Relaxed structures: amorphous SiO2/HfO2 with an oxide layer of 50% Nb and 50% Te

Each slab has the added oxide between SiO2 below and HfO2 above. Learned potentials melted, quenched and relaxed it. DFT then relaxed only its middle, for up to 12 steps.

A slab (Hf24Nb4O114Si24Te4), relaxed in r2SCAN:
170
Lattice="10.5 0 0 0 10.5 0 0 0 30" pbc="T T F"
O 0.84 8.941 5.315
O 9.098 7.178 5.557
O 5.346 7.885 5.634
O 3.725 9.862 5.578
O 8.989 4.465 5.819
O 6.382 10.398 5.769
O 1.665 0.791 5.882
O 8.192 1.866 5.974
O 2.261 3.598 6.046
O 4.191 5.452 6.01
O 6.791 5.821 6.035
Si 2.143 9.735 6.019
Si 9.937 8.491 6.094
Si 5.168 9.394 6.202
O 8.937 9.77 6.183
Si 8.383 5.905 6.304
Si 5.375 6.476 6.432
Si 7.77 0.373 6.482
Si 1.586 2.216 6.644
Si 9.028 3.075 6.671
O 0.037 2.566 6.85
Si 2.922 4.879 6.838
O 1.899 6.135 7.077
O 2.336 8.826 7.38
O 10.449 7.977 7.548
O 5.347 9.317 7.83
O 8.534 5.994 7.929
Si 1.474 7.513 7.857
O 2.355 1.893 8.03
O 5.153 6.781 8.03
O 7.542 0.557 8.078
O 8.458 3.424 8.169
O 3.437 4.273 8.269
Si 5.214 8.133 8.945
Si 8.52 4.809 9.039
Si 2.932 2.97 9.084
O 1.589 7.119 9.416
O 4.284 2.248 9.599
Si 7.451 0.784 9.711
O 3.883 8.29 9.798
O 9.895 4.862 9.881
O 7.258 5.028 10.015
O 6.429 8.095 10.049
O 8.614 10.253 10.198
O 5.949 0.391 10.299
O 1.955 3.192 10.341
O 7.728 2.132 10.581
O 0.238 8.941 10.564
Si 4.609 1.195 10.762
O 0.296 1.204 10.871
Si 1.155 7.651 10.872
O 3.46 0.046 10.999
Si 9.991 10.294 11.011
Si 3.655 8.962 11.249
Si 1.106 2.46 11.514
Si 10.122 5.071 11.465
Si 7.161 5.141 11.625
O 0.531 6.388 11.686
Si 6.33 7.987 11.683
O 2.351 8.211 11.818
O 4.493 2.071 12.131
O 0.186 3.681 12.088
O 6.283 6.409 12.058
O 8.689 5.311 12.185
O 4.946 8.671 12.175
O 6.547 3.785 12.264
O 7.547 8.675 12.486
O 9.712 10.14 12.597
Te 7.747 2.372 12.728
O 1.972 1.947 12.777
O 6.571 1.053 13.394
Si 3.475 1.888 13.388
Si 8.806 9.081 13.402
O 9.603 7.728 13.815
O 3.869 0.482 14.118
O 7.559 3.328 14.505
O 3.669 2.987 14.577
O 8.582 9.918 14.76
Nb 5.611 0.356 15.023
O 5.902 9.177 15.125
O 9.746 4.964 15.279
Nb 10.241 6.74 15.296
O 1.572 6.862 15.46
Te 8.665 3.413 16.036
O 7.068 0.948 16.302
O 2.125 1.539 16.492
Nb 3.332 3.125 16.487
Te 8.237 9.964 16.633
O 2.271 4.595 16.683
O 4.523 0.675 16.802
O 9.69 7.548 16.816
O 9.678 0.578 16.986
O 4.884 3.93 16.99
O 4.105 7.498 16.983
Te 2.687 10.275 16.952
O 7.626 4.424 17.062
Nb 2.542 6.597 17.189
O 1.619 7.991 18.022
O 1.542 10.481 18.529
O 3.66 2.45 18.631
O 3.77 9.589 18.614
O 8.997 2.601 18.808
O 1.094 5.754 18.792
O 3.677 5.91 18.766
O 6.333 9.485 18.818
O 6.209 2.452 18.921
O 9.067 5.895 18.891
O 6.174 6.038 18.882
O 9.344 9.42 18.94
Hf 10.193 0.914 19.024
O 0.961 2.616 18.951
Hf 5.049 4.216 19.037
Hf 10.195 7.557 19.009
Hf 5.013 7.737 19.021
Hf 5.06 0.771 19.098
Hf 10.178 4.218 19.342
Hf 2.4 2.456 20.328
Hf 2.36 9.542 20.284
Hf 7.616 2.493 20.372
Hf 2.397 5.95 20.39
Hf 7.595 5.984 20.359
O 3.546 7.793 20.433
Hf 7.718 9.448 20.375
O 3.579 0.722 20.54
O 8.75 0.761 20.509
O 3.539 4.189 20.518
O 8.758 7.679 20.579
O 0.991 7.795 20.675
O 0.977 0.678 20.8
O 6.252 0.704 20.796
O 6.251 4.243 20.771
O 8.763 4.224 20.759
O 6.238 7.765 20.777
O 1.014 4.294 20.88
O 2.14 2.487 22.474
O 7.388 2.498 22.465
O 2.142 5.993 22.472
O 7.392 5.984 22.465
O 2.138 9.49 22.473
O 7.386 9.486 22.465
O 4.862 2.492 22.66
O 10.114 2.492 22.66
O 4.865 5.99 22.658
O 10.117 5.992 22.665
O 4.861 9.492 22.661
O 10.112 9.492 22.659
Hf 5.978 0.741 22.948
Hf 5.98 7.741 22.948
Hf 0.731 0.741 22.956
Hf 0.734 4.241 22.956
Hf 5.985 4.241 22.951
Hf 0.733 7.742 22.958
Hf 8.646 2.491 24.049
Hf 8.645 9.489 24.049
Hf 3.399 2.489 24.056
Hf 3.402 5.989 24.054
Hf 8.646 5.989 24.051
Hf 3.396 9.489 24.056
O 2.105 0.74 24.427
O 7.355 0.742 24.414
O 2.111 4.242 24.426
O 7.358 4.243 24.427
O 2.108 7.742 24.429
O 7.356 7.738 24.417
O 4.548 0.741 24.48
O 9.795 0.741 24.478
O 4.552 4.24 24.478
O 9.799 4.239 24.48
O 4.55 7.739 24.477
O 9.797 7.742 24.481

A slab (Hf24Nb4O114Si24Te4), relaxed in r2SCAN:
170
Lattice="10.5 0 0 0 10.5 0 0 0 30" pbc="T T F"
O 9.739 0.756 5.229
O 1.187 9.284 5.359
O 8.251 6.157 5.64
O 9.006 8.667 5.557
O 8.738 3.546 5.656
Si 10.173 9.781 5.815
O 2.245 6.961 6.016
O 3.973 8.956 5.958
O 6.047 0.08 6.074
Si 9.345 2.083 6.139
O 5.645 2.652 6.165
O 3.972 4.904 6.165
O 6.487 8.022 6.227
Si 2.411 8.58 6.23
Si 8.047 7.609 6.354
Si 8.325 4.835 6.577
Si 5.438 9.182 6.633
O 3.032 2.526 6.683
O 0.265 2.458 6.806
Si 4.377 3.445 6.797
Si 6.451 1.424 6.877
Si 2.793 5.747 6.944
O 8.058 1.578 7
Si 1.647 2.975 7.438
O 1.712 4.614 7.416
O 6.914 4.845 7.424
O 10.213 9.863 7.436
O 9.506 5.06 7.69
O 2.159 9.079 7.766
O 8.411 7.379 7.963
O 3.34 6.514 8.256
O 5.422 9.258 8.276
O 5.941 1.275 8.41
O 4.755 3.789 8.357
O 0.404 7.352 8.359
Si 0.667 8.96 8.38
Si 9.608 6.411 8.588
Si 6.05 4.673 8.805
O 1.731 2.239 8.867
Si 6.265 10.351 9.222
O 7.91 10.21 9.528
O 5.441 6.019 9.559
Si 3.863 6.446 9.776
O 0.199 9.457 9.803
O 6.903 3.911 9.955
Si 0.81 2.256 10.221
O 9.514 6.058 10.152
O 0.113 3.701 10.293
Si 9.371 10.257 10.331
O 10.034 1.253 10.385
O 3.067 5.295 10.606
O 3.47 7.805 10.647
O 5.538 10.266 10.675
O 4.602 3.113 10.894
Si 10.074 4.933 11.194
O 1.991 2.019 11.334
Si 6.183 3.311 11.28
O 6.777 1.816 11.605
O 9.192 9.481 11.745
Si 3.412 2.591 11.865
Si 5.722 0.666 12.003
O 0.873 5.414 12.024
Si 2.461 5.266 12.12
Si 2.76 8.054 12.124
O 1.236 8.607 12.141
O 8.95 4.567 12.251
O 4.242 1.301 12.489
O 6.338 4.121 12.651
O 3 3.878 12.802
Si 10.26 8.858 12.828
O 2.943 6.615 12.896
O 3.542 9.172 12.997
O 6.043 10.388 13.396
O 9.829 7.458 13.481
Nb 7.938 4.122 13.844
O 10.195 10.069 13.942
O 8.768 2.684 14.291
Nb 4.342 10.245 14.307
O 8.066 5.945 14.706
O 3.391 1.257 14.948
O 0.142 5.154 15.114
O 6.579 3.954 15.36
Te 9.61 6.748 15.368
Te 0.336 0.359 15.544
Te 5.27 5.242 15.609
O 4.358 9.185 15.724
O 1.221 9.152 15.833
O 4.153 3.88 16.296
Nb 3.603 2.113 16.7
O 1.742 2.939 16.73
O 9.458 0.114 16.764
Nb 0.455 4.292 16.932
O 5.142 1.15 17.027
O 2.342 0.449 17.208
O 9.341 5.711 17.202
O 5.713 6.062 17.2
O 9.534 2.967 17.316
Te 2.593 9.006 17.299
O 1.637 5.725 17.412
Hf 8.87 1.422 18.352
O 7.037 2.274 18.672
O 1.237 9.284 18.717
O 3.622 2.076 18.802
O 3.872 9.885 18.931
O 7.329 10.265 18.938
O 0.379 4.368 19.038
O 3.69 7.205 18.968
Hf 5.612 0.853 19.074
O 3.802 4.722 19.117
O 7.187 4.846 19.137
O 0.291 1.434 19.16
Hf 9.007 5.79 19.154
Hf 5.429 5.946 19.25
O 7.972 7.429 19.346
Hf 2.112 0.743 19.382
Hf 2.044 5.948 19.42
O 0.136 6.907 19.662
O 8.881 2.183 20.403
Hf 7.337 8.905 20.448
Hf 7.204 3.366 20.489
O 5.667 7.505 20.538
Hf 3.913 8.544 20.537
O 5.478 2.176 20.645
Hf 0.212 3.106 20.593
Hf 3.771 3.355 20.577
Hf 0.518 8.609 20.574
O 2.076 2.172 20.833
O 2.194 7.448 20.917
O 5.552 10.021 20.918
O 2.055 4.672 21.036
O 5.499 4.718 21.025
O 9.087 4.666 20.984
O 9.206 9.573 20.964
O 2.113 9.992 21.012
O 0.321 3.515 22.664
O 3.846 3.516 22.667
O 7.334 3.514 22.67
O 0.336 8.766 22.662
O 3.856 8.768 22.66
O 7.346 8.765 22.665
O 0.337 0.794 22.855
O 3.841 0.795 22.853
O 7.34 0.795 22.862
O 0.338 6.041 22.862
O 3.844 6.043 22.863
O 7.34 6.044 22.868
Hf 2.088 4.935 23.147
Hf 2.09 10.185 23.14
Hf 5.592 10.181 23.143
Hf 9.087 10.18 23.146
Hf 5.591 4.93 23.156
Hf 9.085 4.929 23.153
Hf 0.333 2.267 24.247
Hf 3.838 2.266 24.248
Hf 0.342 7.519 24.248
Hf 3.846 7.521 24.247
Hf 7.336 2.267 24.255
Hf 7.344 7.521 24.255
O 2.08 3.565 24.614
O 5.585 3.563 24.632
O 9.079 3.564 24.631
O 2.097 8.819 24.611
O 5.596 8.817 24.623
O 9.092 8.816 24.625
O 2.087 1.126 24.665
O 5.583 1.12 24.671
O 9.088 1.121 24.673
O 2.092 6.379 24.671
O 5.591 6.375 24.679
O 9.095 6.373 24.677

A slab (Hf24Nb4O114Si24Te4), relaxed in r2SCAN:
170
Lattice="10.5 0 0 0 10.5 0 0 0 30" pbc="T T F"
O 0.157 7.94 5.331
O 8.508 2.124 5.364
O 2.84 7.321 5.414
O 8 7.351 5.375
O 0.565 1.267 5.518
O 2.162 9.77 5.528
O 5.884 2.443 5.603
O 5.411 6.386 5.579
O 3.276 1.653 5.735
O 7.429 4.682 5.732
O 9.048 9.944 5.729
Si 1.643 8.293 5.911
Si 9.534 1 5.997
Si 7.337 3.072 6.037
Si 9.2 8.319 5.981
Si 1.981 0.748 6.144
Si 6.974 6.236 6.05
Si 3.934 6.487 6.273
O 3.195 5.057 6.498
Si 4.66 1.943 6.553
O 4.979 0.571 7.369
O 1.437 8.235 7.508
O 9.583 1.3 7.6
O 7.467 2.858 7.645
O 4.41 3.12 7.642
O 9.196 7.953 7.583
O 7.012 6.582 7.652
O 4.149 7.168 7.715
O 1.915 0.639 7.789
Si 3.121 4.091 7.786
O 1.792 3.168 7.918
O 7.395 0.229 8.215
Si 8.22 1.629 8.403
Si 5.835 0.018 8.622
Si 8.152 7.243 8.612
Si 1.863 1.843 8.881
O 5.364 9.022 8.985
O 3.13 4.941 9.143
Si 1.425 8.291 9.089
Si 4.316 7.812 9.173
O 8.664 6.009 9.541
O 2.937 8.522 9.635
O 0.922 6.854 9.654
O 7.697 8.374 9.681
O 3.201 1.897 9.828
O 0.482 9.402 9.801
O 5.754 0.951 9.934
O 8.483 2.136 9.89
O 0.672 1.802 9.963
O 4.635 6.627 10.297
Si 3.631 5.343 10.611
Si 8.622 5.755 11.156
Si 3.564 2.409 11.34
O 4.181 3.95 11.298
Si 0.971 6.568 11.256
Si 7.701 8.591 11.306
Si 8.373 2.685 11.402
Si 0.168 9.364 11.406
Si 6.041 0.756 11.515
O 8.005 4.275 11.476
Si 0.716 1.753 11.591
O 10.174 5.704 11.647
O 2.393 5.841 11.555
O 9.084 9.351 11.665
O 6.502 9.673 11.711
O 7.771 7.011 11.816
O 0.891 8.027 12.002
O 0.762 0.203 12.091
O 4.611 1.379 12.086
O 7.201 1.766 12.06
O 2.107 2.439 12.107
O 9.834 2.439 12.107
O 7.771 8.633 14.213
O 4.964 8.223 14.352
O 9.729 5.201 14.509
Te 3.119 7.776 14.749
Te 5.678 4.499 14.767
O 7.288 3.438 14.912
O 3.773 5.959 14.975
O 6.786 6.003 15.065
Nb 6.613 8.021 15.318
Nb 8.959 4.174 15.64
Te 0.035 0.694 15.699
O 0.352 9.354 16.058
O 10.255 2.84 16.18
O 1.952 7.067 16.198
O 8.745 0.505 16.332
O 3.301 9.194 16.285
O 6.187 9.703 16.34
O 5.225 4.317 16.577
O 2.222 3.931 16.757
Hf 3.394 5.729 17.131
O 5.179 6.823 17.15
O 7.77 7.912 17.104
O 1.112 1.033 17.249
O 8.498 5.136 17.17
O 4.537 1.437 17.528
Hf 1.58 8.674 17.525
Nb 7.999 9.737 17.585
Hf 4.69 10.002 17.616
Hf 6.694 5.73 17.827
Nb 1.162 2.958 17.869
O 2.93 7.311 18.409
O 0.181 7.559 18.478
O 6.754 0.095 18.711
O 10.03 3.221 18.838
O 3.752 4.64 18.838
O 1.318 5.038 18.816
O 9.412 9.797 18.778
Hf 4.588 2.73 18.989
O 6.237 3.984 19.023
O 2.599 9.829 19.02
O 2.446 2.381 19.276
O 5.118 8.864 19.26
O 6.97 6.415 19.63
Te 0.106 6.185 19.706
Hf 3.429 7.941 20.213
O 4.618 1.179 20.332
Hf 6.032 10.175 20.639
Hf 2.395 0.511 20.71
O 8.432 1.337 20.652
Hf 9.604 2.914 20.727
Hf 2.726 4.839 20.65
O 1.654 6.702 20.721
O 0.547 1.327 20.774
Hf 6.188 5.061 20.787
O 4.337 6.342 20.832
Hf 9.618 10.253 20.766
O 4.43 3.801 21.195
O 7.836 9.289 21.229
O 1.071 9.406 21.186
O 0.918 3.992 21.262
O 7.941 4.046 21.26
O 4.225 9.409 21.378
O 2.663 0.021 22.899
O 6.16 0.028 22.896
O 9.657 0.024 22.897
O 2.662 5.273 22.901
O 6.159 5.279 22.898
O 9.661 5.274 22.896
O 2.66 2.744 23.092
O 9.661 2.747 23.092
O 6.159 2.751 23.09
O 2.66 7.994 23.094
O 6.16 8.002 23.097
O 9.66 7.997 23.087
Hf 0.911 3.861 23.382
Hf 4.409 3.864 23.381
Hf 7.91 3.865 23.379
Hf 0.911 9.11 23.379
Hf 4.408 9.113 23.384
Hf 7.911 9.115 23.38
Hf 2.659 1.274 24.484
Hf 6.159 1.278 24.48
Hf 9.659 1.276 24.482
Hf 2.659 6.524 24.485
Hf 6.159 6.528 24.485
Hf 9.659 6.527 24.479
O 0.91 2.422 24.911
O 4.409 2.424 24.908
O 7.909 2.425 24.905
O 0.91 5.231 24.853
O 4.411 5.232 24.856
O 7.91 5.233 24.853
O 0.907 7.673 24.908
O 4.408 7.674 24.912
O 7.913 7.675 24.907
O 0.908 10.48 24.85
O 4.411 10.482 24.857
O 7.91 10.483 24.855

A slab (Hf24Nb4O114Si24Te4), relaxed in r2SCAN:
170
Lattice="10.5 0 0 0 10.5 0 0 0 30" pbc="T T F"
O 2.934 7.616 5.087
O 2.021 5.082 5.241
O 2.283 10.496 5.455
O 10.009 3.853 5.606
O 4.697 5.555 5.645
Si 3.159 6.142 5.771
O 1.854 2.555 5.861
O 7.084 4.106 5.862
Si 1.091 3.98 6.039
Si 2.674 8.983 5.969
O 6.705 0.15 6.22
Si 2.622 1.268 6.439
O 4.266 1.364 6.427
O 9.384 10.019 6.416
Si 8.585 3.684 6.452
Si 6.032 5.204 6.535
O 4.204 9.258 6.547
Si 5.177 0.056 6.826
O 8.49 2.088 6.796
O 6.965 6.523 6.789
O 1.292 8.655 6.801
Si 8.154 0.487 6.947
O 9.471 7.399 7.019
Si 10.236 8.835 7.212
O 2.877 6.383 7.358
O 1.141 4.42 7.606
O 8.774 4.814 7.633
Si 8.352 6.4 7.651
O 2.164 1.002 7.999
O 5.543 4.683 8.009
Si 2.068 5.465 8.422
O 5.476 10.496 8.389
O 8.065 0.122 8.525
O 10.206 9.215 8.793
O 7.577 6.297 9.139
O 1.151 6.465 9.293
O 3.062 4.654 9.389
Si 6.196 5.371 9.403
Si 2.385 1.231 9.621
Si 9.074 10.028 9.638
Si 5.166 0.298 9.909
O 3.969 1.387 9.913
O 1.771 2.598 10.309
O 5.287 6.402 10.315
O 6.291 4.07 10.405
O 1.84 10.402 10.367
O 9.597 0.793 10.513
O 6.471 0.894 10.653
O 8.497 8.903 10.66
O 4.694 9.483 10.722
Si 2.551 3.971 10.769
Si 0.887 6.535 10.889
O 9.783 6.523 11.106
O 1.593 5.139 11.477
O 1.426 7.961 11.47
Si 8.712 7.626 11.647
O 3.85 3.606 11.658
Si 5.471 3.822 11.81
Si 1.63 9.565 11.75
Si 5.722 6.636 11.888
O 7.291 6.97 11.934
Si 9.683 0.859 12.146
Si 6.62 1.029 12.27
Si 4.534 9.363 12.359
O 0.342 10.249 12.495
O 6.15 2.567 12.585
O 4.874 7.793 12.627
O 8.146 0.636 12.679
O 5.581 5.207 12.659
O 2.965 9.678 12.673
O 10.123 2.292 12.779
O 5.573 10.481 12.936
O 9.297 8.075 13.083
Te 9.472 3.425 14.255
O 8.014 2.629 14.911
O 3.526 5.974 14.855
Nb 8.999 8.379 14.929
O 7.363 9.105 15.081
O 4.534 9.257 15.1
Te 2.236 4.648 15.152
O 0.272 2.774 15.492
O 10.269 9.572 15.524
O 0.935 5.895 15.614
O 9.024 6.815 15.892
Hf 3.648 7.727 15.917
O 5.75 7.237 16.375
Hf 5.946 9.487 16.509
O 1.888 8.487 16.584
O 6.721 0.865 16.715
Te 5.963 2.756 16.817
O 2.297 4.001 16.921
O 1.555 0.962 17.192
Nb 0.734 9.756 17.286
O 9.636 0.897 17.39
Hf 10.369 6.286 17.37
O 4.49 1.767 17.499
Nb 0.269 2.465 17.505
O 9.903 4.288 17.528
O 7.25 5.066 17.605
O 3.522 6.498 17.565
O 4.831 4.308 17.654
O 4.328 8.949 17.715
Nb 5.701 6.068 17.83
O 9.969 8.278 17.905
O 7.398 9.263 18.033
O 7.154 2.707 18.323
Hf 7.877 0.7 18.525
Hf 3.01 4.588 18.839
O 1.453 6.189 18.881
O 1.502 2.974 18.96
Hf 3.138 8.009 19.14
O 1.547 9.43 19.129
Hf 8.364 4.252 19.249
O 9.261 6.159 19.199
O 6.763 6.91 19.228
O 9.519 2.514 19.262
Te 4.184 1.155 19.399
Hf 8.472 8.16 19.46
O 6.034 0.619 19.628
O 4.421 6.014 19.597
O 9.098 10.119 19.736
O 4.32 3.04 19.945
O 4.663 8.701 20.354
O 10.188 8.007 20.74
Hf 0.525 2.776 20.798
Hf 0.611 6.23 20.793
O 7.157 4.037 20.901
O 2.073 4.55 20.881
Hf 5.667 6.879 20.939
O 1.751 1.088 21.009
Hf 0.279 10.004 20.954
O 9.819 4.518 21.116
O 2.462 7.545 21.075
O 7.229 8.532 21.165
O 4.35 0.983 21.395
O 9.797 1.226 21.531
Hf 5.476 3.133 21.821
Hf 5.632 9.904 21.887
O 4.702 5.128 22.051
O 6.614 1.492 22.259
O 7.099 6.301 22.372
O 5.06 7.815 22.614
O 1.532 9.624 22.613
O 1.168 2.979 22.738
O 9.543 9.599 22.736
O 1.386 6.239 22.752
Hf 2.744 0.987 22.875
Hf 8.35 0.845 23.027
O 3.792 2.806 23.027
Hf 8.383 4.667 22.992
O 9.429 6.457 22.99
Hf 2.686 4.6 23.052
Hf 2.975 8.024 23.061
O 9.038 2.763 23.231
O 3.971 9.948 23.299
Hf 8.046 7.967 23.397
O 7.042 9.76 23.395
O 6.474 4.18 23.772
Hf 5.6 6.044 23.851
O 3.605 6.19 24.112
Hf 0.351 9.697 24.325
Hf 0.175 2.812 24.432
O 1.563 1.029 24.537
Hf 0.289 6.35 24.451
O 9.559 0.847 24.719
O 1.644 8.075 24.691
O 1.555 4.455 24.76
O 9.579 4.638 24.772
O 6.876 7.17 24.802
O 9.617 8.107 24.876

A slab (Hf24Nb4O114Si24Te4), relaxed in r2SCAN:
170
Lattice="10.5 0 0 0 10.5 0 0 0 30" pbc="T T F"
O 0.076 7.246 5.18
O 2.615 6.814 5.356
O 7.717 6.801 5.709
O 5.443 2.107 5.846
O 3.907 4.44 5.76
O 1.752 9.341 5.822
O 6.523 4.466 5.897
Si 1.427 7.761 5.931
O 3.986 0.092 6.006
O 5.176 6.732 5.998
Si 9.23 7.217 6.109
Si 3.738 6.014 6.188
O 6.92 10.473 6.192
Si 5.208 3.607 6.323
O 9.103 8.836 6.295
Si 5.449 0.635 6.526
Si 6.545 5.991 6.465
Si 2.524 10.424 6.753
O 1.488 1.186 6.979
Si 8.323 10.082 6.962
O 9.348 0.839 7.164
O 10.342 3.313 7.193
O 9.539 5.99 7.153
O 1.266 7.563 7.548
Si 0.108 1.765 7.674
O 3.376 6.123 7.773
O 5.057 3.62 7.94
Si 10.142 4.735 7.974
O 5.37 0.556 8.145
O 6.45 5.825 8.116
O 2.964 9.984 8.272
O 7.96 9.428 8.389
Si 2.001 6.512 8.544
O 1.083 5.178 8.584
Si 5.653 4.68 9.003
Si 4.172 0.146 9.151
O 0.344 1.776 9.241
O 9.234 4.512 9.339
O 6.814 3.734 9.667
Si 6.889 9.537 9.707
O 5.212 9.479 9.804
O 2.17 7.238 9.963
O 3.839 1.343 10.12
O 4.685 5.037 10.241
Si 8.05 4.418 10.441
O 7.404 8.274 10.543
O 7.335 0.323 10.596
Si 0.369 1.976 10.828
O 7.425 5.817 10.941
O 0.505 3.505 11.304
O 1.643 1.2 11.441
O 9.558 1.339 11.403
Si 3.171 1.705 11.541
O 3.252 3.349 11.642
Si 1.932 7.454 11.557
Si 4.559 4.327 11.712
Si 7.388 7.21 11.724
Si 8.269 0.559 11.887
O 8.303 3.656 11.864
O 0.65 8.437 11.859
O 1.54 6.032 12.184
O 3.365 7.909 12.189
O 5.768 3.46 12.323
O 8.768 7.272 12.592
O 6.032 7.393 12.614
O 8.864 9.769 12.641
O 4.227 5.488 12.748
O 3.816 1.023 12.808
Si 9.832 8.481 12.841
Si 7.222 3.058 12.928
Nb 1.149 4.329 12.893
O 7.434 1.449 12.954
Si 4.487 7.068 13.033
O 10.265 4.593 13.887
O 1.847 2.837 14.004
O 10.321 8.444 14.388
Hf 2.87 0.944 14.547
O 7.34 3.52 14.499
O 4.296 7.216 14.626
O 2.536 9.444 14.62
O 2.293 5.114 14.895
O 0.765 0.631 15.176
O 4.592 0.883 15.544
Te 0.983 9.331 15.686
Te 1.357 3.663 15.91
Te 3.5 6.183 16.115
Te 7.586 9.826 16.134
O 2.622 2.298 16.301
O 7.718 1.241 16.387
Nb 7.459 3.098 16.376
O 2.334 7.446 16.66
O 5.776 3.402 17.114
O 8.861 4.005 17.09
O 6.153 9.434 17.221
O 9.072 9.438 17.178
Hf 4.174 1.482 17.336
O 2.304 4.625 17.306
O 2.791 10.459 17.795
O 3.953 2.95 18.938
O 0.571 2.978 18.944
O 4.961 0.67 18.956
O 7.515 2.934 19.013
O 0.639 8.255 18.964
O 0.515 0.173 19.145
O 0.471 5.453 19.134
O 4.135 5.508 19.112
O 7.491 5.482 19.075
O 7.621 8.091 19.096
O 7.671 0.152 19.178
Hf 9.313 4.126 19.247
O 4.059 8.531 19.195
Hf 5.791 4.142 19.337
Nb 2.194 9.405 19.253
Hf 9.327 9.413 19.338
Hf 2.251 4.211 19.354
Hf 5.97 9.393 19.354
Hf 0.549 1.611 20.533
Nb 7.583 6.753 20.508
Hf 4.137 1.592 20.608
Hf 7.571 1.56 20.578
Hf 0.569 6.821 20.558
Hf 4.07 6.894 20.567
O 9.325 2.708 20.745
O 2.499 0.093 20.805
O 2.323 2.667 20.8
O 5.78 2.756 20.83
O 2.288 7.944 20.764
O 5.918 7.86 20.817
O 9.307 7.891 20.791
O 9.347 0.172 21.047
O 2.323 5.438 21.004
O 5.906 5.407 21.01
O 9.194 5.402 20.977
O 5.851 0.131 21.092
O 0.592 1.301 22.687
O 4.083 1.301 22.687
O 7.589 1.296 22.685
O 0.595 6.548 22.668
O 4.079 6.549 22.669
O 7.589 6.543 22.666
O 0.591 4.019 22.88
O 4.09 4.02 22.88
O 7.59 4.014 22.871
O 0.593 9.273 22.87
O 4.089 9.274 22.87
O 7.591 9.269 22.863
Hf 2.34 5.136 23.159
Hf 5.841 5.131 23.154
Hf 9.341 5.13 23.154
Hf 2.341 10.392 23.167
Hf 5.841 10.387 23.162
Hf 9.342 10.386 23.163
Hf 7.591 7.795 24.25
Hf 0.59 2.549 24.274
Hf 7.59 2.547 24.27
Hf 4.09 2.55 24.273
Hf 0.592 7.796 24.255
Hf 4.089 7.798 24.255
O 9.34 1.249 24.642
O 2.34 1.254 24.65
O 5.841 1.251 24.64
O 2.339 6.504 24.633
O 5.839 6.502 24.62
O 9.342 6.499 24.622
O 2.34 3.699 24.693
O 5.844 3.696 24.692
O 9.337 3.695 24.692
O 2.341 8.946 24.686
O 5.843 8.942 24.681
O 9.339 8.94 24.68
